Relaxed structures from a DFT study of Nb(NtBu)(NEt2)3 adsorbed on bare Cu(111)

They can include metastable forms and reference structures, such as a clean host or a free molecule. Learned potentials proposed many of the starting structures, and made any amorphous part.

A slab (C16Cu108H39N4Nb), relaxed in r2SCAN+rVV10 with the first 54 atoms held:
168
Lattice="13.0813 0 0 -6.5407 11.3288 0 0 0 30" pbc="T T F"
Cu 2.907 0 5
Cu 7.267 0 5
Cu 11.628 0 5
Cu 0.727 1.259 5
Cu 5.087 1.259 5
Cu 9.448 1.259 5
Cu -1.454 2.518 5
Cu 2.907 2.518 5
Cu 7.267 2.518 5
Cu 0.727 3.776 5
Cu 5.087 3.776 5
Cu 9.448 3.776 5
Cu -1.454 5.035 5
Cu 2.907 5.035 5
Cu 7.267 5.035 5
Cu -3.634 6.294 5
Cu 0.727 6.294 5
Cu 5.087 6.294 5
Cu -1.454 7.553 5
Cu 2.907 7.553 5
Cu 7.267 7.553 5
Cu -3.634 8.811 5
Cu 0.727 8.811 5
Cu 5.087 8.811 5
Cu -5.814 10.07 5
Cu -1.454 10.07 5
Cu 2.907 10.07 5
Cu 1.454 0 7.056
Cu 5.814 0 7.056
Cu 10.174 0 7.056
Cu -0.727 1.259 7.056
Cu 3.634 1.259 7.056
Cu 7.994 1.259 7.056
Cu 1.454 2.518 7.056
Cu 5.814 2.518 7.056
Cu 10.174 2.518 7.056
Cu -0.727 3.776 7.056
Cu 3.634 3.776 7.056
Cu 7.994 3.776 7.056
Cu -2.907 5.035 7.056
Cu 1.454 5.035 7.056
Cu 5.814 5.035 7.056
Cu -0.727 6.294 7.056
Cu 3.634 6.294 7.056
Cu 7.994 6.294 7.056
Cu -2.907 7.553 7.056
Cu 1.454 7.553 7.056
Cu 5.814 7.553 7.056
Cu -5.087 8.811 7.056
Cu -0.727 8.811 7.056
Cu 3.634 8.811 7.056
Cu -2.907 10.07 7.056
Cu 1.454 10.07 7.056
Cu 5.814 10.07 7.056
Cu 2.176 1.247 9.096
Cu 6.532 1.242 9.092
Cu 10.893 1.244 9.086
Cu -0.006 2.504 9.091
Cu 4.356 2.503 9.095
Cu 8.719 2.505 9.09
Cu -2.172 3.787 9.147
Cu 2.175 3.766 9.093
Cu 6.533 3.764 9.094
Cu 4.357 5.022 9.095
Cu 8.714 5.022 9.096
Cu -2.175 6.257 9.147
Cu 2.174 6.28 9.095
Cu 6.532 6.283 9.095
Cu -0.008 7.541 9.095
Cu 4.353 7.541 9.097
Cu 8.719 7.536 9.098
Cu -2.189 8.798 9.092
Cu 2.176 8.797 9.096
Cu 6.532 8.801 9.097
Cu -4.371 10.06 9.097
Cu -0.009 10.057 9.092
Cu 4.351 10.056 9.099
Cu -2.19 11.317 9.097
Cu 2.17 11.311 9.094
Cu 6.53 11.314 9.092
Cu -0.034 5.023 9.152
Cu 0.722 1.22 11.12
Cu 5.078 1.239 11.14
Cu 9.438 1.229 11.115
Cu 2.909 2.49 11.135
Cu 7.249 2.494 11.116
Cu 11.612 2.474 11.104
Cu 0.74 3.743 11.101
Cu 5.075 3.755 11.138
Cu 9.428 3.755 11.125
Cu 2.908 5.018 11.13
Cu 7.249 5.016 11.123
Cu 0.733 6.293 11.116
Cu 5.071 6.277 11.135
Cu 9.429 6.274 11.136
Cu 2.904 7.54 11.14
Cu 7.25 7.541 11.122
Cu -1.466 7.551 11.113
Cu -3.649 8.799 11.123
Cu 0.724 8.808 11.126
Cu 5.075 8.793 11.142
Cu -1.463 10.062 11.131
Cu 2.898 10.051 11.144
Cu 7.254 10.052 11.138
Cu -3.643 11.308 11.142
Cu 0.717 11.31 11.134
Cu 5.077 11.302 11.14
Cu -1.494 5.013 11.519
H 0.676 3.882 13.096
H 7.308 5.925 13.302
H 0.527 6.291 13.324
H -1.758 7.508 13.267
H -0.729 2.874 13.481
H 9.155 2.875 13.478
N -1.042 4.931 13.737
H 7.353 1.282 13.782
H 9.859 1.328 13.803
C -0.161 3.747 13.824
H 7.785 4.31 13.752
H -4.166 8.353 13.857
C -0.276 6.144 14.078
H 7.193 8.046 14.076
C 7.54 5.288 14.183
C -1.13 7.388 14.163
H -0.506 8.281 14.25
C 9.27 2.126 14.286
H 5.519 4.621 14.442
C 8.132 8.219 14.61
C 7.897 1.601 14.676
N 8.711 5.802 14.875
H 1.077 2.495 15.027
C 6.277 5.151 15.023
H 0.236 6.006 15.039
H -1.799 7.357 15.026
Nb 10.354 4.663 15.089
H 7.311 2.373 15.18
C 0.503 3.416 15.157
H -5.055 9.155 15.163
H 7.976 0.738 15.339
H 5.862 6.122 15.296
N 10.023 2.737 15.372
H 3.999 11.276 15.433
H 12.024 0.897 15.528
H 1.199 4.191 15.478
C 8.48 7.077 15.555
H 6.476 4.589 15.939
H -0.228 3.258 15.951
C 11.121 0.614 16.072
H -3.696 7.327 16.109
H 7.683 6.963 16.303
C 10.326 1.848 16.487
N -2.074 5.182 16.641
H 11.416 0.048 16.957
H 9.396 1.534 16.981
H -0.343 7.189 17.148
H 10.89 2.429 17.216
H -1.984 7.762 17.486
H 0.344 4.841 17.812
C -1.184 7.109 17.839
C -1.665 5.656 17.938
H -0.834 3.74 18.542
C -0.523 4.784 18.472
H 9.39 6.182 18.502
H -0.86 7.466 18.82
C -2.871 5.569 18.881
H 9.862 4.537 18.952
H -0.224 5.12 19.467
H -2.603 5.918 19.881

A slab (C16Cu108H39N4Nb), relaxed in r2SCAN+rVV10 with the first 54 atoms held:
168
Lattice="13.0813 0 0 -6.5407 11.3288 0 0 0 30" pbc="T T F"
Cu 2.907 0 5
Cu 7.267 0 5
Cu 11.628 0 5
Cu 0.727 1.259 5
Cu 5.087 1.259 5
Cu 9.448 1.259 5
Cu -1.454 2.518 5
Cu 2.907 2.518 5
Cu 7.267 2.518 5
Cu 0.727 3.776 5
Cu 5.087 3.776 5
Cu 9.448 3.776 5
Cu -1.454 5.035 5
Cu 2.907 5.035 5
Cu 7.267 5.035 5
Cu -3.634 6.294 5
Cu 0.727 6.294 5
Cu 5.087 6.294 5
Cu -1.454 7.553 5
Cu 2.907 7.553 5
Cu 7.267 7.553 5
Cu -3.634 8.811 5
Cu 0.727 8.811 5
Cu 5.087 8.811 5
Cu -5.814 10.07 5
Cu -1.454 10.07 5
Cu 2.907 10.07 5
Cu 1.454 0 7.056
Cu 5.814 0 7.056
Cu 10.174 0 7.056
Cu -0.727 1.259 7.056
Cu 3.634 1.259 7.056
Cu 7.994 1.259 7.056
Cu 1.454 2.518 7.056
Cu 5.814 2.518 7.056
Cu 10.174 2.518 7.056
Cu -0.727 3.776 7.056
Cu 3.634 3.776 7.056
Cu 7.994 3.776 7.056
Cu -2.907 5.035 7.056
Cu 1.454 5.035 7.056
Cu 5.814 5.035 7.056
Cu -0.727 6.294 7.056
Cu 3.634 6.294 7.056
Cu 7.994 6.294 7.056
Cu -2.907 7.553 7.056
Cu 1.454 7.553 7.056
Cu 5.814 7.553 7.056
Cu -5.087 8.811 7.056
Cu -0.727 8.811 7.056
Cu 3.634 8.811 7.056
Cu -2.907 10.07 7.056
Cu 1.454 10.07 7.056
Cu 5.814 10.07 7.056
Cu 2.175 1.245 9.098
Cu 6.536 1.244 9.096
Cu 10.892 1.246 9.094
Cu -0.007 2.506 9.094
Cu 4.357 2.504 9.1
Cu 8.715 2.507 9.102
Cu 2.176 3.764 9.099
Cu 6.536 3.765 9.097
Cu 10.894 3.767 9.111
Cu -0.011 5.024 9.105
Cu 4.356 5.022 9.1
Cu 8.716 5.021 9.107
Cu -2.188 6.28 9.108
Cu 2.173 6.281 9.096
Cu 6.534 6.282 9.099
Cu -0.009 7.542 9.099
Cu 4.352 7.537 9.099
Cu 8.712 7.541 9.099
Cu -2.189 8.8 9.099
Cu 2.171 8.796 9.099
Cu 6.532 8.797 9.102
Cu -4.37 10.056 9.1
Cu -0.008 10.055 9.1
Cu 4.351 10.054 9.098
Cu -2.183 11.315 9.096
Cu 2.17 11.312 9.095
Cu 6.533 11.313 9.1
Cu 0.72 1.243 11.127
Cu 5.082 1.235 11.137
Cu 9.433 1.228 11.123
Cu 2.903 2.496 11.134
Cu 7.249 2.495 11.132
Cu 11.628 2.482 11.129
Cu 0.72 3.753 11.129
Cu 5.081 3.759 11.136
Cu 9.434 3.756 11.15
Cu 2.899 5.02 11.132
Cu 7.251 5.017 11.142
Cu 0.72 6.283 11.13
Cu 5.076 6.275 11.144
Cu 9.428 6.283 11.137
Cu -1.463 7.544 11.138
Cu 2.897 7.535 11.14
Cu 7.254 7.533 11.146
Cu -3.645 8.793 11.143
Cu 0.716 8.793 11.144
Cu 5.074 8.787 11.135
Cu 2.892 10.046 11.136
Cu 7.255 10.047 11.141
Cu -1.463 10.051 11.145
Cu -3.636 11.305 11.126
Cu 0.715 11.306 11.14
Cu 5.069 11.307 11.128
Cu -1.462 5.022 11.158
H 9.717 3.479 13.184
H -1.479 4.909 13.164
H 6.843 10.581 13.378
H 2.764 2.41 13.498
H 1.787 4.771 13.597
H 1.242 0.669 13.799
H 4.111 10.226 13.853
H 10.14 1.119 13.977
H 8.441 1.599 14.023
H -3.433 5.964 14.238
H 5.404 9.076 14.183
C -5.846 11.162 14.243
H 4.223 2.974 14.326
C 9.814 3.232 14.283
C -1.536 4.882 14.297
H 3.281 5.302 14.388
H -2.004 6.972 14.42
H -4.049 9.987 14.368
C 9.422 1.783 14.468
C 3.218 2.574 14.484
C 2.281 4.896 14.567
H -0.517 5.072 14.635
N -1.926 3.55 14.697
C -2.454 6.021 14.718
C 4.65 9.711 14.654
H 9.075 3.885 14.767
N 12.673 0.379 15.009
H 3.294 1.606 14.985
C -4.881 10.274 15.017
H 1.71 5.623 15.15
H 3.944 9.057 15.172
C 2.362 3.55 15.295
N 1.035 3.007 15.45
H -5.358 9.356 15.367
H 9.352 1.512 15.525
Nb -0.573 2.293 15.625
C 5.269 10.705 15.63
H -2.594 6.027 15.802
H -4.48 10.808 15.883
H 4.46 11.227 16.155
H 5.819 10.158 16.41
H 4.013 4.141 16.568
C 2.997 3.755 16.676
H 3.038 2.81 17.22
H 10.251 1.515 17.338
H 2.416 4.472 17.259
H 9.974 3.973 17.465
N -0.906 2.316 17.594
C 10.819 2.088 18.08
H 1.248 0.757 18.271
H 0.837 3.2 18.317
C 10.065 3.38 18.378
C 0.064 2.515 18.665
H 9.064 3.17 18.762
H 10.851 1.45 18.974
C 0.708 1.206 19.108
H 10.595 3.981 19.119
H -0.045 0.49 19.444
H -0.426 2.996 19.522
H 1.411 1.37 19.929

A slab (C16Cu108H39N4Nb), relaxed in r2SCAN+rVV10 with the first 54 atoms held:
168
Lattice="13.0813 0 0 -6.5407 11.3288 0 0 0 30" pbc="T T F"
Cu 2.907 0 5
Cu 7.267 0 5
Cu 11.628 0 5
Cu 0.727 1.259 5
Cu 5.087 1.259 5
Cu 9.448 1.259 5
Cu -1.454 2.518 5
Cu 2.907 2.518 5
Cu 7.267 2.518 5
Cu 0.727 3.776 5
Cu 5.087 3.776 5
Cu 9.448 3.776 5
Cu -1.454 5.035 5
Cu 2.907 5.035 5
Cu 7.267 5.035 5
Cu -3.634 6.294 5
Cu 0.727 6.294 5
Cu 5.087 6.294 5
Cu -1.454 7.553 5
Cu 2.907 7.553 5
Cu 7.267 7.553 5
Cu -3.634 8.811 5
Cu 0.727 8.811 5
Cu 5.087 8.811 5
Cu -5.814 10.07 5
Cu -1.454 10.07 5
Cu 2.907 10.07 5
Cu 1.454 0 7.056
Cu 5.814 0 7.056
Cu 10.174 0 7.056
Cu -0.727 1.259 7.056
Cu 3.634 1.259 7.056
Cu 7.994 1.259 7.056
Cu 1.454 2.518 7.056
Cu 5.814 2.518 7.056
Cu 10.174 2.518 7.056
Cu -0.727 3.776 7.056
Cu 3.634 3.776 7.056
Cu 7.994 3.776 7.056
Cu -2.907 5.035 7.056
Cu 1.454 5.035 7.056
Cu 5.814 5.035 7.056
Cu -0.727 6.294 7.056
Cu 3.634 6.294 7.056
Cu 7.994 6.294 7.056
Cu -2.907 7.553 7.056
Cu 1.454 7.553 7.056
Cu 5.814 7.553 7.056
Cu -5.087 8.811 7.056
Cu -0.727 8.811 7.056
Cu 3.634 8.811 7.056
Cu -2.907 10.07 7.056
Cu 1.454 10.07 7.056
Cu 5.814 10.07 7.056
Cu 2.169 1.244 9.097
Cu 6.533 1.25 9.093
Cu 10.907 1.221 9.145
Cu -0.007 2.503 9.094
Cu 4.356 2.504 9.097
Cu 8.713 2.506 9.089
Cu 2.175 3.764 9.092
Cu 6.533 3.764 9.099
Cu 10.892 3.759 9.093
Cu -0.008 5.024 9.091
Cu 4.353 5.021 9.096
Cu 8.711 5.025 9.096
Cu -2.19 6.283 9.093
Cu 2.171 6.278 9.093
Cu 6.53 6.277 9.095
Cu -0.008 7.537 9.095
Cu 4.35 7.539 9.093
Cu 8.715 7.541 9.093
Cu -2.185 8.8 9.096
Cu 2.175 8.795 9.092
Cu 6.534 8.797 9.095
Cu -4.367 10.059 9.092
Cu -0.007 10.054 9.095
Cu -2.183 11.317 9.097
Cu 2.172 11.315 9.091
Cu 6.507 11.316 9.146
Cu 4.368 10.08 9.153
Cu 0.723 1.247 11.134
Cu 5.078 1.242 11.139
Cu 9.422 1.256 11.106
Cu 2.905 2.504 11.122
Cu 7.25 2.501 11.142
Cu 11.623 2.506 11.126
Cu 0.715 3.767 11.114
Cu 5.077 3.758 11.142
Cu 9.428 3.761 11.122
Cu -1.463 5.026 11.117
Cu 2.899 5.02 11.135
Cu 7.255 5.013 11.145
Cu 0.716 6.275 11.138
Cu 5.077 6.263 11.138
Cu 9.436 6.273 11.135
Cu -1.463 7.533 11.137
Cu 2.891 7.523 11.131
Cu 7.265 7.516 11.122
Cu -3.633 8.785 11.128
Cu 0.705 8.785 11.134
Cu 5.08 8.766 11.113
Cu -1.464 10.049 11.14
Cu 2.872 10.039 11.103
Cu 7.274 10.042 11.11
Cu -3.636 11.311 11.124
Cu 0.697 11.313 11.121
Cu 11.642 0.003 11.509
H 2.984 10.159 13.119
H 1.866 2.921 13.329
H 5.071 8.927 13.288
H -5.719 10.156 13.267
H 9.494 0.557 13.502
H -1.751 3.129 13.475
H 0.256 3.446 13.725
H -2.054 5.525 13.715
N 4.828 10.982 13.742
H 9.66 3.431 13.819
C 3.355 10.924 13.843
H 2.906 0.229 13.868
H 3.653 1.808 14.105
C 5.4 9.66 14.056
C 6.91 9.666 14.143
C 1.188 3.099 14.188
H 7.299 8.647 14.187
C 10.658 3.479 14.284
H 1.782 5.145 14.442
C 3.245 0.939 14.628
C -2.074 4.919 14.627
N 0.931 1.85 14.886
C 1.767 4.226 15.034
H 4.999 9.293 15.01
H -5.821 10.201 15.029
Nb 12.135 1.163 15.106
H -1.094 4.982 15.105
H 1.636 10.607 15.066
H 4.064 0.477 15.184
C 2.721 10.567 15.185
H 2.793 4.019 15.343
H -2.817 5.359 15.295
N 10.757 2.545 15.396
H 8.178 3.725 15.491
H 2.977 9.558 15.508
C 2.107 1.31 15.57
H 8.103 1.967 15.631
H 1.162 4.393 15.929
H 3.009 11.266 15.971
H 1.791 0.425 16.123
C 8.404 2.882 16.145
H 2.469 2.029 16.318
C 9.881 2.832 16.525
N 12.19 0.327 16.656
H 7.794 2.988 17.044
H 10.17 3.783 16.991
H 6.317 9.088 17.136
H 10.05 2.052 17.268
H -5.361 10.108 17.488
H 3.997 9.845 17.812
C 6.728 9.817 17.836
C 5.806 11.037 17.948
H 10.297 0.107 18.548
H 0.847 1.074 18.524
C 4.439 10.588 18.476
H 6.837 9.336 18.811
C -0.121 0.741 18.901
H -0.774 1.612 18.982
H 4.545 10.146 19.469
H 0.016 0.312 19.896

A slab (C16Cu108H39N4Nb), relaxed in r2SCAN+rVV10 with the first 54 atoms held:
168
Lattice="13.0813 0 0 -6.5407 11.3288 0 0 0 30" pbc="T T F"
Cu 2.907 0 5
Cu 7.267 0 5
Cu 11.628 0 5
Cu 0.727 1.259 5
Cu 5.087 1.259 5
Cu 9.448 1.259 5
Cu -1.454 2.518 5
Cu 2.907 2.518 5
Cu 7.267 2.518 5
Cu 0.727 3.776 5
Cu 5.087 3.776 5
Cu 9.448 3.776 5
Cu -1.454 5.035 5
Cu 2.907 5.035 5
Cu 7.267 5.035 5
Cu -3.634 6.294 5
Cu 0.727 6.294 5
Cu 5.087 6.294 5
Cu -1.454 7.553 5
Cu 2.907 7.553 5
Cu 7.267 7.553 5
Cu -3.634 8.811 5
Cu 0.727 8.811 5
Cu 5.087 8.811 5
Cu -5.814 10.07 5
Cu -1.454 10.07 5
Cu 2.907 10.07 5
Cu 1.454 0 7.056
Cu 5.814 0 7.056
Cu 10.174 0 7.056
Cu -0.727 1.259 7.056
Cu 3.634 1.259 7.056
Cu 7.994 1.259 7.056
Cu 1.454 2.518 7.056
Cu 5.814 2.518 7.056
Cu 10.174 2.518 7.056
Cu -0.727 3.776 7.056
Cu 3.634 3.776 7.056
Cu 7.994 3.776 7.056
Cu -2.907 5.035 7.056
Cu 1.454 5.035 7.056
Cu 5.814 5.035 7.056
Cu -0.727 6.294 7.056
Cu 3.634 6.294 7.056
Cu 7.994 6.294 7.056
Cu -2.907 7.553 7.056
Cu 1.454 7.553 7.056
Cu 5.814 7.553 7.056
Cu -5.087 8.811 7.056
Cu -0.727 8.811 7.056
Cu 3.634 8.811 7.056
Cu -2.907 10.07 7.056
Cu 1.454 10.07 7.056
Cu 5.814 10.07 7.056
Cu 2.172 1.243 9.093
Cu 6.53 1.241 9.095
Cu 10.891 1.248 9.093
Cu -0.008 2.503 9.095
Cu 4.35 2.503 9.092
Cu 8.715 2.505 9.093
Cu 2.175 3.761 9.092
Cu 6.533 3.762 9.095
Cu 10.897 3.765 9.095
Cu -0.006 5.02 9.095
Cu 8.714 5.024 9.092
Cu -2.183 6.282 9.097
Cu 2.172 6.282 9.091
Cu 6.508 6.28 9.144
Cu -0.006 7.544 9.094
Cu 4.367 7.515 9.146
Cu 8.711 7.538 9.098
Cu -2.186 8.798 9.099
Cu 2.174 8.8 9.091
Cu 6.534 8.797 9.092
Cu -4.365 10.057 9.093
Cu -0.007 10.058 9.099
Cu 4.351 10.053 9.093
Cu -2.188 11.314 9.096
Cu 2.171 11.318 9.097
Cu 6.532 11.319 9.089
Cu 4.368 5.045 9.152
Cu 0.717 1.24 11.137
Cu 5.076 1.228 11.136
Cu 9.437 1.237 11.137
Cu 2.89 2.489 11.131
Cu 7.264 2.481 11.12
Cu 11.618 2.499 11.136
Cu 5.075 3.731 11.111
Cu 9.448 3.749 11.128
Cu 0.707 3.751 11.135
Cu -1.463 5.014 11.138
Cu 2.872 5.006 11.103
Cu 7.275 5.006 11.111
Cu 0.698 6.278 11.121
Cu 9.445 6.273 11.125
Cu -1.462 7.536 11.139
Cu 7.263 7.54 11.13
Cu 2.885 7.551 11.108
Cu -3.636 8.798 11.127
Cu 0.711 8.795 11.142
Cu 5.086 8.799 11.126
Cu -1.463 10.051 11.143
Cu 2.891 10.056 11.129
Cu 7.253 10.063 11.109
Cu -3.643 11.314 11.135
Cu 0.716 11.306 11.146
Cu 5.077 11.321 11.115
Cu 5.111 6.29 11.507
H 2.917 5.313 13.141
H 4.888 3.894 13.264
H 7.287 4.905 13.286
H -4.337 8.788 13.315
H 3.056 7.035 13.507
H 5.128 9.376 13.476
H 11.607 0.469 13.678
N 4.836 5.956 13.748
H 7.198 9.483 13.703
C 3.365 6.041 13.857
H 9.504 6.036 13.866
H 3.505 9.85 13.859
C 5.279 4.581 14.046
C 6.782 4.442 14.146
H -2.665 7.525 14.113
H 7.071 3.389 14.168
C -4.991 9.048 14.174
C 4.516 9.806 14.296
H -4.181 11.023 14.396
C -3.165 6.702 14.63
C 5.017 11.209 14.6
N 7.707 7.843 14.888
H 4.834 4.238 14.989
H 7.171 4.919 15.049
C -4.296 10.12 15.002
H 6.014 11.182 15.043
H 1.632 5.903 15.094
Nb 5.767 7.362 15.119
C 2.71 5.764 15.207
H -2.403 6.15 15.185
H 10.886 0.402 15.284
H -3.299 9.808 15.317
N 4.551 8.886 15.423
H 2.873 4.74 15.545
C 8.822 7.189 15.572
H 2.124 10.348 15.576
H 1.858 8.612 15.748
H -4.88 10.365 15.893
H 3.067 6.444 15.982
H 8.419 6.342 16.128
C 2.276 9.494 16.238
H -3.825 7.869 16.319
C 3.749 9.283 16.573
N 5.741 6.523 16.667
H 4.157 10.202 17.015
H 6.076 3.887 17.123
H 1.711 9.68 17.152
H 3.854 8.499 17.322
H 7.606 4.713 17.46
C 6.589 4.551 17.821
H 3.885 4.936 17.842
C 5.837 5.881 17.954
C 4.431 5.611 18.502
H 7.593 7.023 18.512
H 3.865 6.541 18.587
H 6.648 4.054 18.792
C 6.595 6.817 18.902
H 6.064 7.766 18.999
H 4.493 5.153 19.491
H 6.69 6.366 19.892

The free adsorbate (C16H39N4Nb), relaxed in r2SCAN+rVV10:
60
C16H39N4Nb
Nb -0.156 0.076 -0.178
C 2.681 2.73 -1.195
C 2.773 1.334 -0.567
C 3.582 0.413 -1.487
C 3.461 1.43 0.799
N 1.45 0.796 -0.39
H 2.211 2.674 -2.178
H 2.085 3.391 -0.562
H 3.676 3.164 -1.312
H 3.1 0.334 -2.463
H 3.656 -0.587 -1.056
H 4.592 0.804 -1.631
H 2.905 2.103 1.455
H 4.479 1.813 0.692
H 3.506 0.446 1.269
C 2.119 -3.172 -0.805
C 1.045 -2.4 -1.565
N -0.012 -1.862 -0.719
C -0.787 -2.867 0
C -1.483 -3.891 -0.893
H 1.726 -4.086 -0.355
H 2.534 -2.552 -0.007
H 2.931 -3.459 -1.477
H 0.617 -3.045 -2.345
H 1.508 -1.561 -2.086
H -1.543 -2.352 0.603
H -0.155 -3.397 0.728
H -0.763 -4.529 -1.407
H -2.097 -3.398 -1.647
H -2.125 -4.538 -0.292
C -1.797 3.658 -0.752
C -1.172 2.576 -1.629
N -1.487 1.214 -1.209
C -2.879 0.872 -1.478
C -3.119 -0.618 -1.651
H -2.886 3.582 -0.73
H -1.427 3.573 0.272
H -1.54 4.651 -1.128
H -1.505 2.719 -2.67
H -0.089 2.695 -1.621
H -3.544 1.253 -0.686
H -3.192 1.381 -2.401
H -2.892 -1.184 -0.744
H -2.496 -1.019 -2.451
H -4.168 -0.806 -1.89
C -2.639 1.317 2.554
C -1.975 0.01 2.132
N -0.571 0.156 1.774
C 0.335 0.25 2.908
C 0.788 -1.121 3.401
H -2.603 2.032 1.732
H -2.132 1.76 3.412
H -3.683 1.15 2.829
H -2.088 -0.746 2.923
H -2.53 -0.388 1.27
H 1.208 0.831 2.605
H -0.142 0.8 3.73
H -0.065 -1.74 3.689
H 1.328 -1.641 2.608
H 1.446 -1.03 4.269

A slab (C16Cu108H39N4Nb), relaxed in rev-vdW-DF2 with the first 54 atoms held:
168
Lattice="13.2553 0 0 -6.6277 11.4794 0 0 0 30.399" pbc="T T F"
Cu 2.946 0 5.066
Cu 7.364 0 5.066
Cu 11.783 0 5.066
Cu 0.737 1.276 5.066
Cu 5.155 1.276 5.066
Cu 9.574 1.276 5.066
Cu -1.473 2.551 5.066
Cu 2.946 2.551 5.066
Cu 7.364 2.551 5.066
Cu 0.737 3.826 5.066
Cu 5.155 3.826 5.066
Cu 9.574 3.826 5.066
Cu -1.473 5.102 5.066
Cu 2.946 5.102 5.066
Cu 7.364 5.102 5.066
Cu -3.682 6.378 5.066
Cu 0.737 6.378 5.066
Cu 5.155 6.378 5.066
Cu -1.473 7.654 5.066
Cu 2.946 7.654 5.066
Cu 7.364 7.654 5.066
Cu -3.682 8.928 5.066
Cu 0.737 8.928 5.066
Cu 5.155 8.928 5.066
Cu -5.891 10.204 5.066
Cu -1.473 10.204 5.066
Cu 2.946 10.204 5.066
Cu 1.473 0 7.15
Cu 5.891 0 7.15
Cu 10.309 0 7.15
Cu -0.737 1.276 7.15
Cu 3.682 1.276 7.15
Cu 8.1 1.276 7.15
Cu 1.473 2.551 7.15
Cu 5.891 2.551 7.15
Cu 10.309 2.551 7.15
Cu -0.737 3.826 7.15
Cu 3.682 3.826 7.15
Cu 8.1 3.826 7.15
Cu -2.946 5.102 7.15
Cu 1.473 5.102 7.15
Cu 5.891 5.102 7.15
Cu -0.737 6.378 7.15
Cu 3.682 6.378 7.15
Cu 8.1 6.378 7.15
Cu -2.946 7.654 7.15
Cu 1.473 7.654 7.15
Cu 5.891 7.654 7.15
Cu -5.155 8.928 7.15
Cu -0.737 8.928 7.15
Cu 3.682 8.928 7.15
Cu -2.946 10.204 7.15
Cu 1.473 10.204 7.15
Cu 5.891 10.204 7.15
Cu 2.201 1.256 9.216
Cu 6.62 1.255 9.216
Cu 11.035 1.257 9.213
Cu -0.009 2.534 9.214
Cu 4.412 2.532 9.219
Cu 8.828 2.535 9.221
Cu 2.202 3.809 9.216
Cu 6.62 3.809 9.217
Cu 11.037 3.811 9.229
Cu -0.013 5.085 9.224
Cu 4.411 5.084 9.219
Cu 8.829 5.082 9.225
Cu -2.218 6.357 9.227
Cu 2.2 6.359 9.217
Cu 6.618 6.359 9.22
Cu -0.011 7.636 9.219
Cu 4.407 7.631 9.218
Cu 8.826 7.636 9.219
Cu -2.22 8.911 9.219
Cu 2.198 8.908 9.219
Cu 6.617 8.908 9.219
Cu -4.429 10.184 9.218
Cu -0.011 10.183 9.22
Cu 4.407 10.183 9.217
Cu -2.216 11.46 9.217
Cu 2.196 11.457 9.214
Cu 6.618 11.459 9.216
Cu 0.725 1.248 11.278
Cu 5.144 1.244 11.287
Cu 9.557 1.238 11.271
Cu 2.935 2.519 11.278
Cu 7.345 2.521 11.284
Cu 11.778 2.507 11.28
Cu 0.727 3.794 11.278
Cu 5.143 3.799 11.289
Cu 9.559 3.799 11.299
Cu -1.484 5.077 11.307
Cu 2.933 5.075 11.282
Cu 7.345 5.074 11.292
Cu 5.139 6.349 11.295
Cu 0.726 6.356 11.283
Cu 9.552 6.357 11.286
Cu -1.487 7.633 11.289
Cu 2.931 7.624 11.292
Cu 7.347 7.624 11.296
Cu -3.699 8.902 11.294
Cu 0.722 8.901 11.295
Cu 5.138 8.895 11.284
Cu -1.488 10.177 11.295
Cu 2.928 10.172 11.287
Cu 7.346 10.171 11.284
Cu -3.695 11.446 11.279
Cu 0.721 11.449 11.29
Cu 5.134 11.448 11.278
H 9.858 3.636 13.433
H -1.44 4.909 13.392
H 6.537 10.577 13.697
H 2.673 2.073 13.77
H 1.903 4.515 13.885
H 0.953 0.462 14.085
H 10.08 1.23 14.183
H 3.765 10.467 14.175
H 8.418 1.861 14.275
C 9.94 3.367 14.533
C -1.444 4.875 14.532
H 4.964 9.2 14.507
C -6.275 11.144 14.55
H 4.174 2.502 14.63
H -3.246 6.133 14.602
C 9.427 1.949 14.704
H 3.428 4.918 14.717
H -1.71 7.011 14.683
H -4.552 9.841 14.677
C 3.127 2.188 14.77
H -0.391 4.964 14.827
N -1.943 3.576 14.944
C 2.388 4.589 14.872
H 9.255 4.078 15.035
C -2.227 6.097 15.014
C 4.267 9.908 14.981
N 12.552 0.3 15.328
H 3.115 1.206 15.266
C -5.357 10.206 15.335
H 1.863 5.358 15.46
H 3.506 9.317 15.513
C 2.349 3.23 15.59
N 0.976 2.8 15.739
H 7.361 9.327 15.721
H 9.355 1.659 15.764
Nb -0.7 2.235 15.919
C 4.979 10.849 15.954
H -2.289 6.111 16.113
H -4.9 10.735 16.186
H 4.218 11.44 16.493
H 5.491 10.25 16.734
H 4.049 3.68 16.878
C 2.998 3.368 16.98
H 2.968 2.408 17.516
H 10.188 1.763 17.596
H 2.468 4.125 17.577
H 10.222 4.248 17.773
N -1.051 2.314 17.893
C 10.819 2.25 18.361
H 0.874 0.472 18.625
H 0.796 2.963 18.633
C 10.226 3.624 18.679
C -0.074 2.391 18.98
H 9.193 3.531 19.047
H 10.756 1.59 19.248
H 10.815 4.145 19.447
C 0.38 1.007 19.45
H 12.782 0.399 19.787
H -0.504 2.95 19.832
H 1.09 1.089 20.288
